Relaxed structures from a DFT study of CH3CHCH2 adsorbed on Al-terminated γ-TiAl(110)

They can include metastable forms and reference structures, such as a clean host or a free molecule. Learned potentials proposed many of the starting structures, and made any amorphous part.

A slab (Al48C3H6Ti36), relaxed in rev-vdW-DF2 with the first 48 atoms held:
93
Lattice="12.1905 0 0 -4.0635 11.2331 0 0 0 25" pbc="T T F"
Al 0 1.404 6
Al 4.064 1.404 6
Al 8.127 1.404 6
Al 0 4.212 6
Al 4.064 4.212 6
Al 8.127 4.212 6
Al 0 7.021 6
Al 4.064 7.021 6
Al 8.127 7.021 6
Al 0 9.829 6
Al 4.064 9.829 6
Al 8.127 9.829 6
Ti 2.032 0 7.404
Ti 6.095 0 7.404
Ti 10.159 0 7.404
Ti 2.032 2.808 7.404
Ti 6.095 2.808 7.404
Ti 10.159 2.808 7.404
Ti -2.032 5.617 7.404
Ti 2.032 5.617 7.404
Ti 6.095 5.617 7.404
Ti -2.032 8.425 7.404
Ti 2.032 8.425 7.404
Ti 6.095 8.425 7.404
Al 0 1.404 8.808
Al 4.064 1.404 8.808
Al 8.127 1.404 8.808
Al 0 4.212 8.808
Al 4.064 4.212 8.808
Al 8.127 4.212 8.808
Al 0 7.021 8.808
Al 4.064 7.021 8.808
Al 8.127 7.021 8.808
Al 0 9.829 8.808
Al 4.064 9.829 8.808
Al 8.127 9.829 8.808
Ti 2.032 0 10.212
Ti 6.095 0 10.212
Ti 10.159 0 10.212
Ti 2.032 2.808 10.212
Ti 6.095 2.808 10.212
Ti 10.159 2.808 10.212
Ti -2.032 5.617 10.212
Ti 2.032 5.617 10.212
Ti 6.095 5.617 10.212
Ti -2.032 8.425 10.212
Ti 2.032 8.425 10.212
Ti 6.095 8.425 10.212
Al 0 1.403 11.635
Al 4.063 1.403 11.636
Al 8.128 1.406 11.635
Al 0.002 4.215 11.636
Al 4.063 4.211 11.633
Al 8.126 4.216 11.636
Al 0.004 7.021 11.638
Al 4.063 7.02 11.636
Al 8.123 7.021 11.64
Al 0.002 9.827 11.637
Al 4.065 9.831 11.632
Al 8.124 9.824 11.639
Ti 6.094 0.002 13.045
Ti 10.164 -0.001 13.045
Ti 2.026 2.807 13.045
Ti 6.099 2.808 13.044
Ti 10.162 2.811 13.046
Ti -2.033 11.229 13.049
Ti -2.03 5.621 13.05
Ti 2.045 5.62 13.054
Ti 6.077 5.621 13.06
Ti -2.029 8.421 13.052
Ti 2.047 8.422 13.052
Ti 6.074 8.417 13.064
Al 4.066 9.843 14.35
Al 0 1.403 14.367
Al 4.063 1.403 14.364
Al 8.129 1.408 14.363
Al 0.004 4.217 14.367
Al 4.062 4.2 14.351
Al 8.128 4.215 14.363
Al 0.009 7.022 14.37
Al 8.123 7.021 14.369
Al 0.005 9.826 14.368
Al 8.123 9.823 14.368
Al 4.055 7.015 14.467
H 6.335 5.69 16.843
H 2.848 7.99 16.875
C 3.4 7.063 17.041
H 2.807 6.148 17.118
H 5.281 8.004 17.189
C 4.732 7.057 17.257
H 4.917 4.94 17.63
C 5.537 5.847 17.588
H 6.034 5.978 18.564

A slab (Al48C3H6Ti36), relaxed in rev-vdW-DF2 with the first 48 atoms held:
93
Lattice="12.1905 0 0 -4.0635 11.2331 0 0 0 25" pbc="T T F"
Al 0 1.404 6
Al 4.064 1.404 6
Al 8.127 1.404 6
Al 0 4.212 6
Al 4.064 4.212 6
Al 8.127 4.212 6
Al 0 7.021 6
Al 4.064 7.021 6
Al 8.127 7.021 6
Al 0 9.829 6
Al 4.064 9.829 6
Al 8.127 9.829 6
Ti 2.032 0 7.404
Ti 6.095 0 7.404
Ti 10.159 0 7.404
Ti 2.032 2.808 7.404
Ti 6.095 2.808 7.404
Ti 10.159 2.808 7.404
Ti -2.032 5.617 7.404
Ti 2.032 5.617 7.404
Ti 6.095 5.617 7.404
Ti -2.032 8.425 7.404
Ti 2.032 8.425 7.404
Ti 6.095 8.425 7.404
Al 0 1.404 8.808
Al 4.064 1.404 8.808
Al 8.127 1.404 8.808
Al 0 4.212 8.808
Al 4.064 4.212 8.808
Al 8.127 4.212 8.808
Al 0 7.021 8.808
Al 4.064 7.021 8.808
Al 8.127 7.021 8.808
Al 0 9.829 8.808
Al 4.064 9.829 8.808
Al 8.127 9.829 8.808
Ti 2.032 0 10.212
Ti 6.095 0 10.212
Ti 10.159 0 10.212
Ti 2.032 2.808 10.212
Ti 6.095 2.808 10.212
Ti 10.159 2.808 10.212
Ti -2.032 5.617 10.212
Ti 2.032 5.617 10.212
Ti 6.095 5.617 10.212
Ti -2.032 8.425 10.212
Ti 2.032 8.425 10.212
Ti 6.095 8.425 10.212
Al 0 1.403 11.635
Al 4.063 1.403 11.636
Al 8.128 1.406 11.634
Al 0.002 4.215 11.636
Al 4.063 4.211 11.633
Al 8.126 4.216 11.636
Al 0.004 7.021 11.638
Al 4.063 7.02 11.636
Al 8.123 7.021 11.64
Al 0.002 9.827 11.637
Al 4.065 9.831 11.632
Al 8.124 9.825 11.639
Ti 6.094 0.002 13.045
Ti 10.164 -0.001 13.045
Ti 2.026 2.807 13.046
Ti 6.099 2.809 13.044
Ti 10.162 2.811 13.046
Ti -2.033 11.229 13.049
Ti -2.03 5.621 13.05
Ti 2.045 5.62 13.055
Ti 6.078 5.622 13.06
Ti -2.029 8.422 13.052
Ti 2.047 8.422 13.052
Ti 6.074 8.418 13.064
Al 4.066 9.844 14.349
Al 0 1.403 14.367
Al 4.063 1.403 14.364
Al 8.129 1.409 14.363
Al 0.004 4.217 14.367
Al 4.062 4.2 14.351
Al 8.129 4.215 14.363
Al 0.009 7.022 14.37
Al 8.123 7.021 14.369
Al 0.005 9.826 14.368
Al 8.123 9.823 14.368
Al 4.056 7.016 14.466
H 6.343 5.698 16.829
H 2.853 7.992 16.873
C 3.409 7.066 17.038
H 2.818 6.149 17.118
H 5.287 8.012 17.181
C 4.742 7.064 17.251
H 4.932 4.949 17.63
C 5.55 5.857 17.581
H 6.055 5.992 18.552

A slab (Al48C3H6Ti36), relaxed in rev-vdW-DF2 with the first 48 atoms held:
93
Lattice="12.1905 0 0 -4.0635 11.2331 0 0 0 25" pbc="T T F"
Al 0 1.404 6
Al 4.064 1.404 6
Al 8.127 1.404 6
Al 0 4.212 6
Al 4.064 4.212 6
Al 8.127 4.212 6
Al 0 7.021 6
Al 4.064 7.021 6
Al 8.127 7.021 6
Al 0 9.829 6
Al 4.064 9.829 6
Al 8.127 9.829 6
Ti 2.032 0 7.404
Ti 6.095 0 7.404
Ti 10.159 0 7.404
Ti 2.032 2.808 7.404
Ti 6.095 2.808 7.404
Ti 10.159 2.808 7.404
Ti -2.032 5.617 7.404
Ti 2.032 5.617 7.404
Ti 6.095 5.617 7.404
Ti -2.032 8.425 7.404
Ti 2.032 8.425 7.404
Ti 6.095 8.425 7.404
Al 0 1.404 8.808
Al 4.064 1.404 8.808
Al 8.127 1.404 8.808
Al 0 4.212 8.808
Al 4.064 4.212 8.808
Al 8.127 4.212 8.808
Al 0 7.021 8.808
Al 4.064 7.021 8.808
Al 8.127 7.021 8.808
Al 0 9.829 8.808
Al 4.064 9.829 8.808
Al 8.127 9.829 8.808
Ti 2.032 0 10.212
Ti 6.095 0 10.212
Ti 10.159 0 10.212
Ti 2.032 2.808 10.212
Ti 6.095 2.808 10.212
Ti 10.159 2.808 10.212
Ti -2.032 5.617 10.212
Ti 2.032 5.617 10.212
Ti 6.095 5.617 10.212
Ti -2.032 8.425 10.212
Ti 2.032 8.425 10.212
Ti 6.095 8.425 10.212
Al 0 1.405 11.634
Al 4.062 1.402 11.636
Al 8.128 1.406 11.636
Al 0.002 4.217 11.638
Al 4.063 4.211 11.631
Al 8.126 4.215 11.638
Al 0.004 7.022 11.64
Al 4.063 7.021 11.634
Al 8.124 7.019 11.639
Al 0.001 9.826 11.638
Al 4.064 9.831 11.632
Al 8.126 9.826 11.636
Ti 6.094 0 13.047
Ti 10.166 0.003 13.043
Ti 2.027 2.808 13.045
Ti 6.097 2.807 13.047
Ti 10.162 2.814 13.049
Ti 6.083 8.421 13.049
Ti -2.037 11.229 13.047
Ti -2.031 5.621 13.056
Ti 2.049 5.623 13.057
Ti 6.079 5.619 13.052
Ti -2.036 8.42 13.055
Ti 2.053 8.422 13.057
Al 4.072 9.842 14.349
Al 0 1.406 14.368
Al 4.06 1.399 14.364
Al 8.13 1.407 14.364
Al 0.006 4.219 14.37
Al 4.061 4.198 14.351
Al 8.122 4.216 14.369
Al 0.01 7.023 14.372
Al 8.113 7.02 14.373
Al -0.001 9.826 14.363
Al 8.12 9.825 14.369
Al 4.066 7.022 14.453
H 1.979 8.691 16.888
H 5.444 6.37 16.989
H 3.759 5.619 17.249
C 4.376 6.517 17.154
C 3.848 7.741 17.345
H 4.514 8.611 17.28
C 2.416 8.02 17.648
H 1.819 7.097 17.68
H 2.322 8.537 18.618

A slab (Al48C3H6Ti36), relaxed in rev-vdW-DF2 with the first 48 atoms held:
93
Lattice="12.1905 0 0 -4.0635 11.2331 0 0 0 25" pbc="T T F"
Al 0 1.404 6
Al 4.064 1.404 6
Al 8.127 1.404 6
Al 0 4.212 6
Al 4.064 4.212 6
Al 8.127 4.212 6
Al 0 7.021 6
Al 4.064 7.021 6
Al 8.127 7.021 6
Al 0 9.829 6
Al 4.064 9.829 6
Al 8.127 9.829 6
Ti 2.032 0 7.404
Ti 6.095 0 7.404
Ti 10.159 0 7.404
Ti 2.032 2.808 7.404
Ti 6.095 2.808 7.404
Ti 10.159 2.808 7.404
Ti -2.032 5.617 7.404
Ti 2.032 5.617 7.404
Ti 6.095 5.617 7.404
Ti -2.032 8.425 7.404
Ti 2.032 8.425 7.404
Ti 6.095 8.425 7.404
Al 0 1.404 8.808
Al 4.064 1.404 8.808
Al 8.127 1.404 8.808
Al 0 4.212 8.808
Al 4.064 4.212 8.808
Al 8.127 4.212 8.808
Al 0 7.021 8.808
Al 4.064 7.021 8.808
Al 8.127 7.021 8.808
Al 0 9.829 8.808
Al 4.064 9.829 8.808
Al 8.127 9.829 8.808
Ti 2.032 0 10.212
Ti 6.095 0 10.212
Ti 10.159 0 10.212
Ti 2.032 2.808 10.212
Ti 6.095 2.808 10.212
Ti 10.159 2.808 10.212
Ti -2.032 5.617 10.212
Ti 2.032 5.617 10.212
Ti 6.095 5.617 10.212
Ti -2.032 8.425 10.212
Ti 2.032 8.425 10.212
Ti 6.095 8.425 10.212
Al 0.001 1.406 11.636
Al 4.064 1.403 11.634
Al 8.126 1.402 11.636
Al -0.001 4.216 11.638
Al 4.065 4.215 11.636
Al 8.126 4.211 11.632
Al -0.004 7.02 11.64
Al 4.067 7.022 11.639
Al 8.127 7.021 11.634
Al -0.002 9.825 11.638
Al 4.065 9.827 11.637
Al 8.128 9.831 11.631
Ti 2.037 0.001 13.045
Ti 10.157 0.002 13.046
Ti 2.037 2.813 13.047
Ti 6.088 2.806 13.043
Ti 10.161 2.809 13.047
Ti 6.108 5.621 13.049
Ti 2.029 11.228 13.049
Ti 2.035 5.622 13.055
Ti 10.138 5.62 13.057
Ti -2.049 8.418 13.057
Ti 2.032 8.421 13.056
Ti 6.111 8.423 13.052
Al 8.119 4.2 14.349
Al 8.129 9.845 14.349
Al 0.003 1.41 14.364
Al 4.064 1.403 14.367
Al 8.125 1.402 14.364
Al 0.001 4.216 14.363
Al 4.07 4.217 14.368
Al -0.01 7.019 14.372
Al 4.078 7.022 14.373
Al -0.006 9.823 14.37
Al 4.069 9.826 14.369
Al 8.124 7.021 14.453
H 10.179 5.323 16.888
H 6.755 7.709 16.981
C 7.821 7.543 17.145
H 8.454 8.43 17.238
H 7.646 5.452 17.275
C 8.327 6.31 17.338
C 9.754 6.007 17.643
H -1.823 6.919 17.669
H 9.838 5.495 18.616

A slab (Al48C3H6Ti36), relaxed in rev-vdW-DF2 with the first 48 atoms held:
93
Lattice="12.1905 0 0 -4.0635 11.2331 0 0 0 25" pbc="T T F"
Al 0 1.404 6
Al 4.064 1.404 6
Al 8.127 1.404 6
Al 0 4.212 6
Al 4.064 4.212 6
Al 8.127 4.212 6
Al 0 7.021 6
Al 4.064 7.021 6
Al 8.127 7.021 6
Al 0 9.829 6
Al 4.064 9.829 6
Al 8.127 9.829 6
Ti 2.032 0 7.404
Ti 6.095 0 7.404
Ti 10.159 0 7.404
Ti 2.032 2.808 7.404
Ti 6.095 2.808 7.404
Ti 10.159 2.808 7.404
Ti -2.032 5.617 7.404
Ti 2.032 5.617 7.404
Ti 6.095 5.617 7.404
Ti -2.032 8.425 7.404
Ti 2.032 8.425 7.404
Ti 6.095 8.425 7.404
Al 0 1.404 8.808
Al 4.064 1.404 8.808
Al 8.127 1.404 8.808
Al 0 4.212 8.808
Al 4.064 4.212 8.808
Al 8.127 4.212 8.808
Al 0 7.021 8.808
Al 4.064 7.021 8.808
Al 8.127 7.021 8.808
Al 0 9.829 8.808
Al 4.064 9.829 8.808
Al 8.127 9.829 8.808
Ti 2.032 0 10.212
Ti 6.095 0 10.212
Ti 10.159 0 10.212
Ti 2.032 2.808 10.212
Ti 6.095 2.808 10.212
Ti 10.159 2.808 10.212
Ti -2.032 5.617 10.212
Ti 2.032 5.617 10.212
Ti 6.095 5.617 10.212
Ti -2.032 8.425 10.212
Ti 2.032 8.425 10.212
Ti 6.095 8.425 10.212
Al 0.001 1.417 11.631
Al 8.127 1.38 11.606
Al 8.138 4.212 11.602
Al -0.003 7.015 11.632
Al 8.139 7.042 11.604
Al 0.002 9.841 11.639
Al 4.051 9.794 11.63
Al 8.134 9.854 11.624
Al 4.06 1.424 11.652
Al -0.018 4.212 11.653
Al 4.058 4.214 11.695
Al 4.051 6.993 11.655
Ti 6.191 2.784 13.022
Ti 10.112 2.781 13.008
Ti 6.204 5.64 13.025
Ti 10.122 5.642 13.007
Ti 6.131 8.418 13.025
Ti -2.05 8.477 13.009
Ti 2.062 11.203 13.037
Ti 6.054 11.204 13.007
Ti 2.033 0.077 13.074
Ti 2.004 8.358 13.08
Ti 1.977 2.874 13.218
Ti 1.956 5.556 13.216
Al -0.112 1.373 14.332
Al 4.136 7.003 14.343
Al -0.12 7.06 14.342
Al 8.119 9.857 14.347
Al 4.151 1.412 14.351
Al 8.148 1.37 14.356
Al 4.443 4.216 14.401
Al 8.18 4.211 14.362
Al 8.169 7.054 14.354
Al -0.009 9.844 14.356
Al 4.066 9.78 14.352
Al -0.437 4.213 14.64
C 1.684 4.195 15.09
H 2.358 3.252 15.153
H 2.305 5.155 15.196
C 0.755 4.15 16.284
H 0.725 3.151 16.745
H 0.821 6.259 16.827
C 0.832 5.263 17.303
H 1.761 5.204 17.901
H -0.017 5.22 18.001
